Relaxed surfaces of SiFe9 (I41/a)

Miller indices refer to the conventional cell with roughly a = 9.0 Å, c = 5.7 Å. A slab's termination, or an adsorbate's site, needn't be the most stable one. Unless it was free, the lattice is the bulk crystal's, which may come from another functional.

A (110) slab (36 Fe and 4 Si atoms, net moment 95.2 μB), relaxed in r2SCAN:
40
Lattice="5.6956 0 0 2.8478 6.3717 0 0 0 26.2425" pbc="T T F"
Fe 2.85 2.531 7.165
Fe 5.702 2.537 7.167
Fe 4.31 4.448 7.719
Fe 7.105 4.451 7.711
Fe 5.708 0.032 8.304
Si 2.847 0.024 8.361
Fe 1.43 1.925 8.998
Fe 4.271 1.908 8.979
Fe 2.852 3.838 9.608
Fe 5.694 3.836 9.625
Fe 4.256 5.737 10.247
Fe 7.131 5.722 10.258
Fe 2.852 1.251 10.89
Fe 5.69 1.27 10.891
Si 1.431 3.182 11.527
Fe 4.263 3.183 11.529
Fe 2.85 5.111 12.184
Fe 5.689 5.097 12.165
Fe 4.266 0.64 12.802
Fe 1.426 0.654 12.793
Fe 2.853 2.546 13.44
Fe 5.693 2.532 13.449
Fe 7.117 4.446 14.059
Fe 4.279 4.461 14.078
Fe 2.856 0.003 14.714
Si 5.689 0.004 14.715
Fe 1.43 1.916 15.351
Fe 4.267 1.935 15.352
Fe 2.836 3.835 15.985
Fe 5.711 3.82 15.995
Fe 4.273 5.722 16.617
Fe 7.115 5.72 16.634
Fe 5.689 1.261 17.245
Fe 2.849 1.278 17.263
Fe 1.412 3.154 17.939
Si 4.273 3.161 17.882
Fe 2.863 5.106 18.531
Fe 5.657 5.11 18.524
Fe 1.418 0.649 19.075
Fe 4.27 0.655 19.078

A (100) slab (54 Fe and 6 Si atoms, net moment 142.7 μB), relaxed in r2SCAN with the first 20 atoms held:
60
Lattice="5.6956 0 0 0 9.0109 0 0 0 26.7584" pbc="T T F"
Si 1.424 0 11.575
Fe 4.272 0 11.575
Fe 0 4.505 11.575
Si 2.848 4.505 11.575
Fe 1.423 2.682 12.474
Fe 4.277 2.698 12.473
Fe 2.849 7.188 12.474
Fe 5.69 7.203 12.473
Fe 2.853 0.898 13.383
Fe 5.695 0.898 13.398
Fe 1.418 5.403 13.383
Fe 4.273 5.404 13.398
Fe 0.005 3.607 14.273
Fe 2.847 3.607 14.258
Fe 1.425 8.113 14.258
Fe 4.266 8.113 14.273
Fe 1.429 1.808 15.183
Fe 4.271 1.823 15.183
Fe 0.001 6.328 15.183
Fe 2.842 6.313 15.183
Fe 2.856 0.07 7.146
Fe 1.416 4.576 7.146
Si 4.282 4.484 7.258
Si 5.686 8.989 7.258
Fe 0.017 2.611 7.866
Fe 2.822 2.689 7.938
Fe 4.254 7.117 7.866
Fe 1.45 7.194 7.938
Fe 1.437 0.896 8.9
Fe 4.247 0.905 8.879
Fe 0.025 5.411 8.879
Fe 2.835 5.401 8.9
Fe 1.408 3.595 9.761
Fe 4.281 3.585 9.756
Fe 2.864 8.1 9.761
Fe 5.687 8.09 9.756
Fe 2.85 1.829 10.682
Fe 5.69 1.802 10.675
Fe 1.421 6.334 10.682
Fe 4.277 6.307 10.675
Si 5.687 0.002 16.061
Fe 1.424 4.496 16.072
Si 4.28 4.508 16.061
Fe 2.848 9.002 16.072
Fe 0.001 2.683 16.995
Fe 2.85 2.699 16.995
Fe 1.422 7.205 16.995
Fe 4.27 7.188 16.995
Fe 1.418 0.866 17.885
Fe 4.267 0.872 17.887
Fe 0.005 5.378 17.887
Fe 2.854 5.372 17.885
Fe 1.423 3.559 18.841
Fe 4.279 3.556 18.834
Fe 2.848 8.065 18.841
Fe 5.688 8.062 18.834
Fe 0.002 1.663 19.615
Fe 2.848 1.659 19.6
Fe 1.424 6.164 19.6
Fe 4.269 6.168 19.615

A (101) slab (54 Fe and 6 Si atoms, net moment 142.3 μB), relaxed in r2SCAN:
60
Lattice="6.9791 0 0 1.162 6.8817 0 0 0 28.338" pbc="T T F"
Fe 7.222 3.678 7.187
Fe 4.85 2.748 7.334
Si 2.381 2.052 7.678
Fe 6.988 1.267 7.796
Fe 4.654 0.407 8.034
Fe 3.457 6.519 8.208
Fe 1.149 5.726 8.494
Fe 5.785 4.908 8.724
Fe 3.429 4.134 8.887
Fe 1.16 3.375 9.292
Fe 5.83 2.577 9.481
Fe 3.528 1.799 9.76
Fe 1.173 0.983 9.949
Fe 5.818 0.195 10.172
Fe 4.638 6.3 10.394
Fe 2.349 5.489 10.665
Fe 6.984 4.748 10.938
Si 4.643 3.941 11.152
Fe 2.337 3.142 11.419
Fe 6.981 2.374 11.652
Fe 4.68 1.562 11.889
Fe 2.327 0.789 12.117
Si 8.127 6.877 12.354
Fe 5.792 6.088 12.585
Fe 3.471 5.321 12.839
Fe 1.163 4.519 13.089
Fe 5.817 3.741 13.334
Fe 3.493 2.947 13.575
Fe 1.156 2.151 13.801
Fe 5.811 1.379 14.055
Fe 3.495 0.588 14.283
Fe 2.333 6.699 14.537
Fe 6.975 5.902 14.763
Fe 4.652 5.108 15.004
Fe 2.327 4.331 15.249
Fe 6.998 3.529 15.499
Fe 4.677 2.762 15.753
Si 2.342 1.972 15.984
Fe 6.979 1.178 16.221
Fe 4.627 0.406 16.449
Fe 3.488 6.475 16.686
Fe 1.153 5.707 16.919
Si 5.825 4.908 17.186
Fe 3.485 4.101 17.4
Fe 1.141 3.36 17.673
Fe 5.83 2.549 17.944
Fe 3.488 1.773 18.166
Fe 1.155 0.984 18.389
Fe 5.779 0.169 18.578
Fe 4.638 6.273 18.857
Fe 2.33 5.474 19.046
Fe 7.04 4.715 19.451
Fe 4.683 3.942 19.614
Fe 2.341 3.123 19.844
Fe 7.012 2.33 20.13
Fe 4.652 1.561 20.304
Fe 2.318 0.701 20.541
Si 8.088 6.797 20.66
Fe 5.619 6.101 21.004
Fe 3.247 5.172 21.151

A (310) slab (72 Fe and 8 Si atoms, net moment 189.9 μB), relaxed in r2SCAN with the first 32 atoms held:
80
Lattice="5.6956 0 0 2.8478 14.2475 0 0 0 25.2622" pbc="T T F"
Fe 2.847 4.55 10.508
Fe 5.701 4.555 10.494
Fe 1.418 2.569 10.77
Fe 4.273 2.574 10.755
Fe 2.849 0.589 11.068
Fe 5.69 0.574 11.064
Si 4.272 12.823 11.344
Fe 7.119 12.823 11.344
Fe 2.842 10.824 11.625
Fe 5.697 10.809 11.62
Fe 4.266 8.829 11.919
Fe 7.121 8.824 11.933
Fe 2.853 6.844 12.195
Fe 5.695 6.848 12.18
Fe 4.277 4.849 12.489
Fe 1.423 4.863 12.493
Si 2.848 2.85 12.769
Fe 5.696 2.85 12.769
Fe 1.423 0.836 13.045
Fe 4.277 0.85 13.049
Fe 5.701 13.103 13.343
Fe 2.847 13.099 13.358
Fe 4.273 11.122 13.605
Fe 7.114 11.118 13.619
Fe 2.849 9.137 13.918
Fe 5.69 9.123 13.914
Si 1.424 7.124 14.194
Fe 4.272 7.124 14.194
Fe 2.849 5.11 14.47
Fe 5.69 5.125 14.474
Fe 1.418 3.13 14.768
Fe 4.273 3.125 14.783
Fe 2.843 0.102 7.197
Si 2.842 14.17 7.258
Fe 7.065 12.249 7.388
Fe 4.308 12.252 7.363
Fe 5.69 10.226 7.685
Fe 2.837 10.274 7.659
Fe 7.145 8.233 7.913
Fe 4.235 8.265 7.91
Fe 2.873 6.253 8.215
Fe 5.671 6.319 8.246
Fe 1.389 4.278 8.505
Si 4.301 4.281 8.531
Fe 5.667 2.225 8.649
Fe 2.853 2.302 8.756
Fe 1.43 0.304 9.103
Fe 4.248 0.296 9.093
Fe 2.85 12.535 9.339
Fe 5.693 12.536 9.351
Fe 7.117 10.536 9.629
Fe 4.268 10.555 9.634
Fe 2.843 8.544 9.909
Si 5.687 8.546 9.938
Fe 4.267 6.54 10.199
Fe 1.426 6.551 10.183
Fe 2.835 1.145 15.031
Fe 5.714 1.134 15.038
Fe 4.275 13.381 15.35
Fe 7.114 13.404 15.342
Si 2.835 11.393 15.592
Fe 5.698 11.393 15.632
Fe 4.272 9.405 15.899
Fe 7.115 9.387 15.893
Fe 2.849 7.392 16.167
Fe 5.696 7.391 16.178
Fe 1.431 5.39 16.497
Fe 4.26 5.409 16.514
Fe 5.676 3.395 16.731
Fe 2.857 3.389 16.754
Si 4.288 1.384 17.02
Fe 1.404 1.399 17.058
Fe 2.832 13.603 17.29
Fe 5.71 13.655 17.315
Fe 7.097 11.65 17.634
Fe 4.286 11.674 17.618
Fe 2.843 9.644 17.854
Fe 5.69 9.629 17.892
Fe 4.262 7.618 18.053
Fe 7.122 7.615 18.06

A (121) slab (72 Fe and 8 Si atoms, net moment 189.5 μB), relaxed in r2SCAN:
80
Lattice="6.9791 0 0 -3.4931 10.0715 0 0 0 27.1282" pbc="T T F"
Fe 2.452 1.667 7.165
Fe 0.14 0.842 7.359
Fe 4.669 0.088 7.497
Fe -1.131 9.315 7.599
Fe 3.53 8.468 7.739
Fe 1.19 7.686 7.888
Fe -1.136 6.869 8.062
Fe 1.179 5.233 8.348
Si 3.518 6.053 8.269
Fe -1.149 4.472 8.518
Fe 3.454 3.595 8.656
Fe 1.108 2.838 8.835
Si 5.754 2.037 9.073
Fe 3.469 1.219 9.259
Fe 1.17 0.414 9.399
Fe 2.33 9.67 9.524
Fe 0.004 8.854 9.701
Fe -2.322 8.052 9.866
Fe 2.313 7.25 10.056
Fe 0.007 6.439 10.172
Fe 4.677 5.632 10.363
Fe 2.338 4.841 10.475
Fe -0.006 4.034 10.669
Fe 4.634 3.233 10.851
Fe 2.305 2.439 11.025
Fe 0.013 1.608 11.193
Fe 4.673 0.821 11.344
Si 2.344 0.006 11.52
Fe 3.491 9.259 11.677
Fe 1.149 8.478 11.836
Fe -1.145 7.641 12.011
Fe 3.499 6.853 12.162
Si 1.169 6.049 12.313
Fe -1.17 5.231 12.509
Fe 3.475 4.442 12.65
Fe 1.158 3.633 12.822
Fe 5.806 2.825 12.979
Fe 3.479 2.017 13.155
Fe 1.144 1.207 13.335
Fe 5.806 0.403 13.475
Fe 0.007 9.67 13.653
Fe -2.31 8.866 13.793
Fe 2.335 8.057 13.973
Fe 0.008 7.248 14.15
Fe 4.656 6.441 14.306
Fe 2.339 5.631 14.478
Fe 0.005 4.842 14.619
Si 4.644 4.024 14.815
Fe 2.314 3.221 14.966
Fe -0.021 2.433 15.117
Fe 4.665 1.595 15.292
Fe 2.322 0.815 15.451
Si 3.47 10.068 15.608
Fe 1.14 9.253 15.784
Fe -1.178 8.465 15.935
Fe 3.508 7.635 16.103
Fe 1.18 6.84 16.278
Fe -1.16 6.039 16.459
Fe 3.475 5.233 16.653
Fe 1.137 4.442 16.765
Fe -1.172 3.634 16.957
Fe 3.501 2.823 17.072
Fe 1.157 2.021 17.262
Fe 5.81 1.22 17.427
Fe 3.484 0.403 17.604
Fe -2.335 9.659 17.729
Fe 2.344 8.855 17.869
Si 0.06 8.036 18.055
Fe -2.274 7.236 18.293
Fe 2.36 6.479 18.472
Fe -0.017 5.602 18.61
Fe 4.634 4.84 18.781
Si 2.296 4.021 18.859
Fe -0.029 3.205 19.066
Fe 4.624 2.388 19.24
Fe 2.283 1.605 19.389
Fe -0.035 0.758 19.53
Fe 1.144 9.986 19.631
Fe -1.305 9.232 19.769
Fe 3.362 8.407 19.963

A (112) slab (72 Fe and 8 Si atoms, net moment 192.1 μB), relaxed in r2SCAN with the first 28 atoms held:
80
Lattice="6.9791 0 0 0 12.7434 0 0 0 24.5381" pbc="T T F"
Fe 1.162 0 10.702
Si 4.652 3.186 10.702
Si 1.162 6.372 10.702
Fe 4.652 9.558 10.702
Fe 2.322 2.542 11.227
Fe 5.803 5.718 11.218
Fe 2.314 8.904 11.216
Fe 5.816 12.1 11.217
Fe 6.964 1.924 11.735
Fe 3.473 5.11 11.737
Fe 6.971 8.285 11.745
Fe 3.485 11.471 11.735
Fe 4.667 1.262 12.27
Fe 1.166 4.458 12.27
Fe 4.66 7.644 12.26
Fe 1.178 10.819 12.268
Fe 2.33 0.643 12.778
Fe 5.815 3.829 12.788
Fe 2.337 7.026 12.789
Fe 5.828 10.211 12.787
Si 0 0 13.302
Fe 3.49 3.186 13.302
Fe 0 6.372 13.302
Si 3.49 9.558 13.302
Fe 1.152 2.532 13.816
Fe 4.653 5.728 13.817
Fe 1.16 8.914 13.827
Fe 4.641 12.09 13.818
Fe 0.128 1.278 7.174
Fe 3.657 4.478 7.154
Fe 4.757 0.672 7.559
Fe 1.238 3.803 7.6
Fe 4.798 7.002 7.673
Fe 1.315 10.245 7.67
Fe 5.836 3.172 8.083
Fe 2.373 6.363 8.09
Si 5.866 9.504 8.224
Si 2.304 12.715 8.196
Fe 3.459 2.499 8.569
Fe 6.972 5.707 8.56
Fe 3.477 8.911 8.577
Fe 6.917 12.041 8.59
Fe 4.575 11.436 9.037
Fe 4.662 5.099 9.146
Fe 1.11 8.302 9.073
Fe 1.155 1.908 9.153
Fe 5.811 1.268 9.643
Fe 2.338 4.449 9.648
Fe 5.842 7.6 9.698
Fe 2.323 10.809 9.68
Fe 3.509 0.641 10.191
Fe 0.012 3.85 10.182
Fe 3.482 7.02 10.166
Fe 0.006 10.193 10.215
Fe 2.336 5.099 14.336
Fe 5.803 8.285 14.339
Fe 5.815 1.921 14.354
Fe 2.308 11.5 14.353
Fe 3.496 1.291 14.876
Fe 0.023 4.454 14.863
Fe 3.485 7.628 14.868
Fe 6.976 10.837 14.89
Fe 4.711 3.846 15.441
Fe 1.136 7.008 15.38
Fe 4.634 10.19 15.362
Fe 1.219 0.677 15.461
Fe 5.821 0.036 15.934
Si 2.335 3.213 15.916
Si 5.806 6.333 15.89
Fe 2.325 9.569 15.922
Fe 6.879 2.556 16.409
Fe 3.421 5.736 16.43
Fe 6.95 8.888 16.441
Fe 3.453 12.086 16.411
Fe 4.5 1.89 16.883
Fe 1.053 5.159 16.866
Fe 4.558 8.267 16.888
Fe 1.03 11.429 16.944
Fe 2.183 7.646 17.375
Fe 5.597 10.753 17.354

A (130) slab (72 Fe and 8 Si atoms, net moment 192.7 μB), relaxed in r2SCAN with the first 30 atoms held:
80
Lattice="5.6956 0 0 2.8478 14.2475 0 0 0 25.5402" pbc="T T F"
Fe 1.424 1.425 11.345
Si 4.272 1.425 11.345
Fe 1.418 4.268 11.344
Fe 4.273 4.254 11.349
Fe 4.271 9.969 11.325
Fe 7.125 9.974 11.339
Fe 4.266 12.829 11.346
Fe 7.121 12.843 11.341
Fe 4.277 7.123 11.352
Fe 7.118 7.128 11.366
Fe 2.849 5.695 12.75
Fe 2.842 2.848 12.776
Fe 5.697 2.853 12.791
Fe 5.69 5.7 12.764
Fe 2.853 8.555 12.771
Fe 5.695 8.569 12.766
Fe 2.848 11.398 12.77
Si 5.696 11.398 12.77
Fe 2.853 14.241 12.769
Fe 5.695 14.227 12.774
Fe 1.429 1.426 14.188
Fe 4.271 1.421 14.174
Fe 1.425 4.295 14.191
Fe 4.266 4.281 14.196
Si 1.424 7.124 14.195
Fe 4.272 7.124 14.195
Fe 4.266 9.967 14.194
Fe 7.121 9.953 14.199
Fe 4.271 12.827 14.215
Fe 7.125 12.822 14.201
Fe 2.843 0.08 7.142
Fe 2.848 2.902 7.145
Fe 5.683 5.643 7.106
Fe 5.681 2.85 7.167
Fe 2.862 5.676 7.151
Si 5.695 0.039 7.259
Fe 4.307 7.245 8.419
Fe 4.274 12.666 8.396
Fe 1.44 1.44 8.506
Fe 4.258 1.444 8.537
Fe 1.423 4.297 8.489
Fe 4.28 4.296 8.49
Fe 7.1 7.124 8.478
Fe 7.14 9.958 8.508
Fe 7.086 12.784 8.463
Si 4.268 9.954 8.666
Fe 2.843 2.875 9.938
Fe 5.703 2.855 9.947
Si 2.87 5.706 9.94
Fe 5.683 5.723 9.92
Fe 2.833 8.508 9.91
Fe 5.726 8.555 9.911
Fe 2.821 11.384 9.902
Fe 5.705 11.398 9.918
Fe 2.858 14.215 9.907
Fe 5.677 14.232 9.903
Fe 2.879 0.001 15.627
Fe 5.683 0.044 15.623
Fe 2.831 2.823 15.614
Si 5.72 2.84 15.592
Fe 2.852 5.707 15.62
Fe 5.689 5.695 15.625
Fe 2.848 8.541 15.646
Fe 5.685 8.543 15.646
Fe 2.829 11.394 15.65
Fe 5.71 11.389 15.627
Si 4.269 12.845 16.869
Fe 1.425 4.245 17.038
Fe 4.278 4.248 17.035
Fe 4.279 9.944 16.99
Fe 7.117 9.889 17.001
Fe 7.146 12.871 17.007
Fe 1.452 1.309 17.121
Fe 4.256 1.434 17.059
Fe 4.274 7.143 17.107
Fe 7.112 7.107 17.076
Fe 2.831 2.883 18.431
Fe 5.713 2.874 18.401
Fe 2.841 5.58 18.41
Fe 5.692 5.591 18.427

A (301) slab (72 Fe and 8 Si atoms, net moment 191.8 μB), relaxed in r2SCAN with the first 30 atoms held:
80
Lattice="9.0109 0 0 4.5055 9.6586 0 0 0 24.6347" pbc="T T F"
Fe 9.011 2.519 10.391
Fe 1.808 0.845 10.524
Fe 8.113 8.82 10.664
Fe 9.909 7.149 10.772
Fe 2.682 5.458 10.925
Si 4.505 3.778 11.055
Fe 6.313 2.095 11.183
Fe 8.113 0.41 11.34
Fe 5.404 8.406 11.435
Fe 7.203 6.721 11.592
Si 9.011 5.038 11.719
Fe 1.823 3.358 11.849
Fe 3.607 1.668 12.003
Fe 9.909 9.655 12.11
Fe 11.709 7.971 12.251
Fe 4.505 6.297 12.384
Fe 6.328 4.62 12.515
Fe 8.113 2.93 12.652
Fe 0.898 1.265 12.78
Fe 7.188 9.235 12.917
Fe 9.011 7.557 13.048
Fe 10.819 5.883 13.181
Fe 3.607 4.199 13.321
Fe 5.404 2.528 13.428
Fe 7.188 0.837 13.582
Si 4.505 8.816 13.712
Fe 6.313 7.133 13.84
Fe 8.113 5.448 13.997
Fe 9.909 3.786 14.092
Fe 2.698 2.1 14.249
Fe 8.78 6.081 7.182
Fe 10.652 4.381 7.271
Fe 3.475 2.674 7.384
Fe 5.238 0.937 7.565
Fe 11.58 8.929 7.677
Fe 4.419 7.216 7.787
Fe 6.264 5.515 7.882
Fe 8.09 3.846 7.998
Fe 9.885 2.137 8.102
Fe 2.707 0.475 8.272
Si 8.995 8.384 8.41
Fe 10.812 6.706 8.478
Fe 3.641 5.04 8.66
Fe 7.271 1.634 8.85
Fe 5.47 3.33 8.751
Si 4.585 9.622 9.038
Fe 6.373 7.951 9.121
Fe 8.101 6.289 9.375
Fe 9.9 4.628 9.466
Fe 2.687 2.956 9.59
Fe 4.498 1.291 9.754
Fe 10.81 9.247 9.864
Fe 3.599 7.561 9.975
Fe 5.412 5.892 10.119
Fe 7.181 4.177 10.262
Si 4.526 0.424 14.333
Fe 10.835 8.375 14.525
Fe 5.427 5.024 14.701
Fe 3.605 6.691 14.669
Fe 7.193 3.328 14.888
Fe 9.002 1.654 15.023
Fe 6.322 9.652 15.165
Fe 8.121 7.99 15.278
Fe 9.846 6.324 15.568
Fe 4.461 2.995 15.746
Fe 2.602 4.65 15.666
Fe 6.252 1.285 15.894
Fe 12.553 9.257 16.01
Fe 5.384 7.58 16.141
Fe 7.222 5.91 16.234
Si 8.97 4.166 16.329
Fe 1.751 2.476 16.495
Fe 3.585 0.813 16.639
Fe 9.941 8.776 16.729
Si 4.614 5.378 16.857
Fe 11.845 7.062 16.918
Fe 6.437 3.707 17.067
Fe 8.194 1.984 17.236
Fe 0.983 0.271 17.359
Fe 7.387 8.271 17.458

A (001) slab (72 Fe and 8 Si atoms, net moment 193.4 μB), relaxed in r2SCAN:
80
Lattice="9.0109 0 0 0 9.0109 0 0 0 24.1181" pbc="T T F"
Fe 4.505 0 7.091
Fe 7.099 0.902 7.087
Fe 0.962 1.958 7.078
Fe 3.663 2.717 7.099
Fe 6.413 3.565 7.096
Fe 2.597 5.446 7.096
Fe 5.348 6.294 7.099
Fe 8.049 7.053 7.078
Fe 1.912 8.109 7.087
Si 0 4.505 7.224
Si 0 0 8.498
Fe 2.671 0.919 8.456
Fe 5.404 1.81 8.458
Fe 8.139 2.627 8.486
Fe 1.833 3.636 8.493
Fe 4.505 4.505 8.478
Fe 7.178 5.375 8.493
Fe 0.872 6.384 8.486
Fe 3.607 7.201 8.458
Fe 6.34 8.091 8.456
Si 4.505 0 9.919
Fe 7.184 0.883 9.921
Fe 0.915 1.809 9.933
Fe 3.613 2.692 9.93
Fe 6.308 3.592 9.93
Fe 0 4.505 9.935
Fe 2.703 5.419 9.93
Fe 5.398 6.319 9.93
Fe 8.096 7.202 9.933
Fe 1.827 8.128 9.921
Fe 0 0 11.338
Fe 2.706 0.899 11.348
Fe 5.408 1.819 11.348
Fe 8.116 2.688 11.335
Fe 1.834 3.606 11.344
Fe 7.177 5.405 11.344
Fe 0.895 6.323 11.335
Fe 3.603 7.192 11.348
Fe 6.305 8.112 11.348
Si 4.505 4.505 11.384
Si 0 4.505 12.734
Fe 4.505 0 12.78
Fe 7.211 0.899 12.77
Fe 0.902 1.819 12.77
Fe 3.61 2.688 12.783
Fe 6.339 3.606 12.774
Fe 2.672 5.405 12.774
Fe 5.401 6.323 12.783
Fe 8.109 7.192 12.77
Fe 1.8 8.112 12.77
Si 0 0 14.2
Fe 2.679 0.883 14.197
Fe 5.42 1.809 14.185
Fe 8.118 2.692 14.188
Fe 1.802 3.592 14.188
Fe 4.505 4.505 14.183
Fe 7.209 5.419 14.188
Fe 0.892 6.319 14.188
Fe 3.591 7.202 14.185
Fe 6.332 8.128 14.197
Si 4.505 0 15.62
Fe 3.634 2.627 15.632
Fe 6.338 3.636 15.625
Fe 0 4.505 15.64
Fe 2.673 5.375 15.625
Fe 5.377 6.384 15.632
Fe 7.177 0.919 15.662
Fe 0.898 1.81 15.66
Fe 8.113 7.201 15.66
Fe 1.834 8.091 15.662
Si 4.505 4.505 16.894
Fe 0 0 17.027
Fe 2.594 0.902 17.031
Fe 5.468 1.958 17.04
Fe 8.169 2.717 17.019
Fe 1.908 3.565 17.023
Fe 7.103 5.446 17.023
Fe 0.842 6.294 17.019
Fe 3.543 7.053 17.04
Fe 6.417 8.109 17.031

A (211) slab (72 Fe and 8 Si atoms, net moment 190 μB), relaxed in r2SCAN:
80
Lattice="6.9791 0 0 3.4931 10.0715 0 0 0 26.5034" pbc="T T F"
Fe 3.537 5.985 7.136
Fe 6.666 8.107 7.139
Fe 0.084 0.061 7.189
Fe 3.535 1.907 7.208
Fe 7.109 4.067 7.202
Fe 4.713 3.993 7.902
Fe 8.154 6.14 7.915
Fe 8.185 9.99 7.936
Fe 4.52 8.032 8.008
Si 1.205 2.044 8.095
Fe 5.817 1.988 8.614
Fe 2.358 4.087 8.58
Fe 5.823 6.026 8.587
Fe 5.833 10.043 8.601
Si 9.282 8.067 8.854
Fe 3.474 2.013 9.523
Fe 7.009 4.024 9.546
Fe 6.929 8.043 9.55
Fe 0.022 0.03 9.554
Fe 3.513 6.022 9.553
Fe 4.659 4 10.354
Fe 8.152 6.073 10.361
Fe 4.619 8.051 10.394
Fe 8.138 10.07 10.376
Fe 1.203 2.017 10.454
Si 5.811 6.034 11.143
Fe 5.83 2.013 11.169
Fe 2.336 4.046 11.172
Fe 5.816 10.055 11.181
Fe 9.299 8.068 11.257
Si 3.487 2.013 11.987
Fe 6.995 4.036 12.014
Fe 3.496 6.041 12.029
Fe 6.962 8.059 12.024
Fe 10.463 10.068 12.036
Fe 4.672 4.038 12.809
Fe 8.135 6.048 12.833
Fe 4.656 0.001 12.867
Fe 1.16 2.003 12.865
Fe 4.648 8.057 12.865
Fe 2.329 0.012 13.638
Fe 5.813 2.015 13.636
Fe 2.335 4.03 13.638
Fe 5.827 6.039 13.67
Fe 9.29 8.049 13.694
Si 0.003 0.002 14.516
Fe 3.498 2.019 14.467
Fe 7 4.028 14.479
Fe 3.487 6.046 14.475
Fe 6.967 8.051 14.49
Fe 4.662 4.019 15.247
Fe 4.639 0.003 15.335
Fe 1.167 2.032 15.323
Fe 4.646 8.041 15.331
Si 8.151 6.053 15.361
Fe 5.78 10.07 16.05
Fe 5.824 2.017 16.128
Fe 2.363 4.036 16.11
Fe 5.809 6.014 16.143
Fe 9.303 8.087 16.15
Fe 3.468 1.986 16.95
Fe 0.016 0.002 16.98
Fe 7.033 4.044 16.953
Fe 3.47 6.065 16.95
Fe 6.953 8.063 16.958
Si 4.68 4.02 17.649
Fe 4.652 0.027 17.889
Fe 1.15 2.044 17.902
Fe 8.139 6.061 17.917
Fe 4.625 8 17.924
Si 5.778 10.043 18.409
Fe 2.463 4.055 18.495
Fe 5.777 2.097 18.568
Fe 5.808 5.947 18.588
Fe 9.249 8.094 18.602
Fe 6.934 0.109 19.295
Fe 3.405 1.955 19.314
Fe 6.853 8.02 19.301
Fe 7.296 3.98 19.365
Fe 3.446 6.102 19.367
